Relaxed structures: amorphous Fe55B19P18Zr8

A learned potential made each cell by melting and quenching, and DFT then relaxed it at 0 K.

A cell of the glass, with its volume free (B18Fe54P18Zr8), relaxed in r2SCAN:
98
Lattice="10.4527 0 0 0 10.4527 0 0 0 10.4527" pbc="T T T"
Zr 8.371 4.266 0.102
Fe 10.199 6.593 0.247
P 7.916 6.895 0.239
P 5.628 4.118 0.251
Fe 3.792 0.532 0.368
Fe 1.24 0.25 0.491
Fe 6.503 10.437 0.465
Fe 6.646 2.297 0.907
Fe 4.322 7.045 1.262
Fe 1.903 6.498 1.385
Fe 2.879 8.984 1.4
Fe 4.171 2.703 1.483
Fe 6.453 8.102 1.569
B 4.921 9.665 1.558
B 5.342 1.002 1.723
B 2.422 1.535 1.681
P 2.349 4.005 1.691
Fe 8.695 1.507 1.794
Fe 0.481 2.672 1.757
P 0.614 8.6 1.817
P 10.105 4.817 2.05
Fe 6.299 5.553 2.139
P 7.774 9.871 2.118
Zr 8.965 7.165 2.692
Fe 1.516 0.111 2.934
Fe 8.008 3.806 2.902
Fe 3.95 0.531 3.091
Fe 9.682 9.838 3.149
B 10.269 1.296 3.163
Fe 4.216 4.425 3.235
P 3.414 6.668 3.343
Fe 5.986 2.381 3.357
Fe 2.097 2.595 3.525
B 6.543 7.247 3.521
Fe 4.827 8.604 3.471
B 6.209 4.356 3.871
B 9.377 4.983 3.956
B 4.027 2.451 4.064
Fe 7.284 9.092 4.069
Fe 9.881 2.969 4.177
Zr 1.341 5.31 4.198
P 5.905 0.258 4.294
Fe 8.116 1.325 4.257
Fe 7.564 5.718 4.54
Fe 0.489 8.29 4.556
P 2.66 9.578 4.552
Fe 5.146 5.926 4.829
B 9.642 6.325 4.928
Fe 0.408 0.764 5.144
B 6.558 7.46 5.297
Fe 3.452 7.713 5.301
Fe 2.795 1.168 5.359
P 8.971 9.962 5.393
Fe 7.37 3.417 5.514
Fe 3.441 3.742 5.61
Fe 5.126 1.789 5.743
P 1.136 2.964 5.66
Fe 8.628 7.85 5.683
Fe 9.608 4.418 6.1
B 5.158 7.274 6.48
P 2.202 6.7 6.646
Fe 9.273 1.825 6.655
Fe 0.055 6.687 6.712
Zr 6.016 9.45 6.652
P 5.378 3.724 6.91
Fe 1.548 4.629 7.065
P 3.73 0.254 7.236
Zr 1.258 9.218 7.174
Zr 7.097 5.871 7.256
Fe 4.118 5.629 7.358
Fe 2.148 2.095 7.558
Fe 8.865 10.061 7.607
P 8.274 3.584 7.913
P 8.821 7.797 7.88
Fe 3.561 8.21 7.86
B 5.394 7.338 8.253
Fe 0.065 3.206 8.463
Fe 9.741 5.473 8.522
Fe 0.406 0.729 8.647
P 6.929 0.009 8.784
B 2.24 3.982 8.776
B 0.065 7.434 8.768
B 2.773 0.714 9
Zr 5.098 1.98 8.956
Fe 1.871 6.259 8.969
Fe 7.049 8.254 9.167
Fe 8.177 1.75 9.264
B 4.082 6.726 9.341
B 2.823 9.535 9.592
Fe 5.906 6.171 10.003
B 2.976 7.802 10.045
Fe 1.134 8.476 10.04
Fe 4.872 8.766 9.963
Fe 2.211 2.431 10.117
Fe 3.527 4.871 10.279
P 10.077 1.904 10.373
Fe 0.871 4.464 10.403
Zr 9.125 9.497 10.363

A cell of the glass, with its volume free (B18Fe54P18Zr8), relaxed in r2SCAN:
98
Lattice="10.4847 0 0 0 10.4847 0 0 0 10.4847" pbc="T T T"
Fe 1.978 2.544 0.018
P 10.123 6.811 0.045
Fe 8.74 0.507 0.096
Fe 8.252 8.455 0.066
P 8.513 3.168 0.232
P 4.318 3.173 0.264
B 6.139 7.873 0.571
Fe 4.016 8.031 0.595
Fe 0.004 9.184 0.661
Fe 6.374 10.042 0.721
P 2.74 5.801 1.034
P 0.013 1.794 1.117
Zr 0.285 4.613 1.357
Fe 1.359 7.414 1.655
Zr 5.218 5.757 1.793
B 7.208 7.477 1.803
Fe 7.851 1.619 1.987
Fe 2.924 3.717 2.021
Fe 7.823 4.066 2.106
Fe 2.758 9.365 2.122
Fe 2.045 1.279 2.194
Fe 9.258 6.981 2.151
Zr 5.448 2.521 2.548
B 6.33 0.193 2.597
B 7.526 6.003 2.572
Fe 5.435 8.613 2.617
B 3.478 7.491 2.678
Zr 8.604 9.572 2.882
P 0.765 9.775 2.968
Fe 4.349 0.233 3.127
Fe 9.682 2.732 3.105
B 0.47 6.246 3.294
Fe 2.486 5.63 3.406
P 4.325 4.418 3.94
Fe 9.139 5.439 4.02
B 10.102 7.595 3.977
Fe 1.788 7.84 4.049
B 3.626 8.815 3.976
Fe 3.017 2.453 4.114
Fe 6.534 4.959 4.065
P 7.676 2.994 4.173
Fe 0.484 1.182 4.296
Fe 0.91 3.964 4.322
Fe 6.703 0.824 4.477
Fe 4.437 6.89 4.475
P 6.763 8.982 4.565
B 4.548 1.275 4.82
Fe 2.555 0.109 4.929
Fe 0.18 9.335 5.144
Fe 8.526 7.781 5.308
Fe 4.833 9.693 5.4
P 8.968 0.519 5.506
Fe 5.453 3.121 5.49
P 6.633 6.663 5.456
B 1.645 2.241 5.627
Fe 3.085 4.093 5.921
P 2.507 6.221 5.859
Fe 9.82 2.639 6.001
Fe 7.788 4.67 6.137
P 10.063 4.852 6.106
Fe 0.226 7.01 6.111
B 5.533 1.089 6.213
Fe 2.881 8.367 6.19
Fe 7.457 2.131 6.378
Fe 3.469 1.699 6.79
Fe 0.768 0.821 6.999
Fe 9.173 9.31 7.014
Fe 6.741 10.101 7.074
Zr 4.899 6.096 7.219
Fe 1.259 3.323 7.32
B 4.617 3.64 7.29
B 6.334 3.869 7.341
P 0.893 8.878 7.354
P 4.552 9.009 7.595
Fe 7.636 7.207 7.652
Fe 8.697 0.962 8.088
Fe 5.734 1.909 8.058
B 7.298 5.134 8.094
Fe 2.609 10.074 8.061
Fe 9.644 5.177 8.316
B 2.169 1.604 8.517
Fe 7.969 3.24 8.551
Fe 9.752 7.736 8.598
Fe 3.292 3.334 8.697
B 7.933 9.418 8.713
B 6.634 0.232 9.149
Zr 1.932 6.966 9.095
Fe 6.107 8.587 9.12
Fe 10.245 2.72 9.229
Fe 5.572 4.28 9.235
B 9.563 9.713 9.208
P 1.355 4.456 9.307
Fe 0.753 0.479 9.625
P 5.092 6.594 9.726
Zr 4.051 0.584 10.123
Fe 6.495 2.052 10.306
P 2.205 9.232 10.325
Zr 7.716 5.81 10.354

A cell of the glass, with its volume free (B20Fe56P18Zr8), relaxed in r2SCAN:
102
Lattice="10.5281 0 0 0 10.5281 0 0 0 10.5281" pbc="T T T"
Fe 8.063 1.028 0.052
Fe 3.135 3.324 0.131
Fe 7.055 4.784 0.088
P 1.03 2.662 0.204
Fe 2.853 0.714 0.261
Fe 0.105 0.63 0.451
B 6.166 0.021 0.607
B 6.729 6.861 0.552
Fe 4.675 5.413 0.836
Fe 9.735 9.024 0.836
B 2.696 5.26 0.908
Fe 1.355 7.173 1.019
P 5.319 3.346 1.121
Fe 5.216 8.166 1.243
Fe 8.722 6.809 1.313
Fe 1.107 4.277 1.614
Fe 9.31 3.315 1.675
B 3.842 9.826 1.65
B 10.401 5.776 1.801
B 9.127 1.041 1.9
B 7.113 8.065 1.891
Fe 4.94 1.065 1.997
Fe 7.141 2.255 1.978
B 3.262 8.229 2.023
Fe 1.684 9.614 1.999
Fe 7.452 10.228 2.133
Fe 0.787 1.64 2.42
Fe 6.427 6.182 2.456
P 4.286 6.575 2.62
P 2.917 0.9 2.874
Zr 3.366 3.799 2.931
B 1.328 5.804 2.882
P 8.672 8.543 2.988
P 7.527 4.399 3.223
Fe 10.507 7.35 3.19
Fe 10.098 10.209 3.157
Fe 9.725 4.894 3.529
Fe 2.541 7.134 3.705
P 6.339 0.826 3.798
P 0.787 3.381 3.755
Zr 4.643 9.199 3.914
P 1.269 8.927 4.197
Zr 8.864 2.027 4.266
Fe 7.891 6.867 4.258
Fe 4.256 1.281 4.569
Fe 6.337 2.974 4.59
Fe 7.603 9.678 4.55
Zr 5.235 5.823 4.916
P 4.275 3.361 5.435
P 9.905 6.039 5.397
Fe 7.869 4.804 5.509
Zr 1.971 4.779 5.631
P 6.485 8.222 5.674
Fe 1.027 7.378 5.774
P 3.174 7.024 5.914
P 8.993 10.505 5.992
Zr 1.035 0.059 6.111
Fe 9.913 3.861 6.166
P 3.731 10.407 6.249
B 7.797 2.92 6.449
Zr 6.388 0.694 6.471
Zr 8.909 8.071 6.814
Fe 4.583 8.387 6.822
P 1.087 2.591 6.886
Fe 6.011 3.847 6.935
Fe 3.322 1.991 7.028
Fe 6.646 6.469 7.095
Fe 9.374 1.786 7.237
Fe 4.33 5.501 7.494
P 0.842 8.305 7.658
Fe 10.497 5.76 7.784
Fe 8.293 4.389 8.059
Fe 6.489 8.77 8.243
Fe 2.536 3.856 8.318
Fe 2.687 7.064 8.383
Fe 2.379 9.696 8.442
Fe 8.246 10.486 8.368
Fe 4.475 0.158 8.492
Fe 7.013 2.25 8.558
B 6.399 5.182 8.576
B 4.238 8.617 8.74
Fe 1.497 1.383 8.849
Fe 0.003 3.35 8.807
Fe 10.431 9.891 8.945
B 3.653 2.004 9.073
B 9.701 1.326 9.229
Fe 5.014 3.825 9.216
B 8.71 8.66 9.212
B 6.426 0.141 9.307
Fe 7.906 6.666 9.251
B 3.55 5.279 9.542
Fe 5.237 6.875 9.457
Fe 10.35 7.436 9.578
Fe 1.419 5.415 9.785
P 8.615 3.114 9.947
B 5.28 9.308 9.97
Fe 5.324 1.653 10.22
Fe 9.692 5.118 10.407
B 1.271 9.425 10.447
B 3.164 6.692 10.502
Fe 3.197 8.731 10.498
Fe 7.244 8.868 10.51
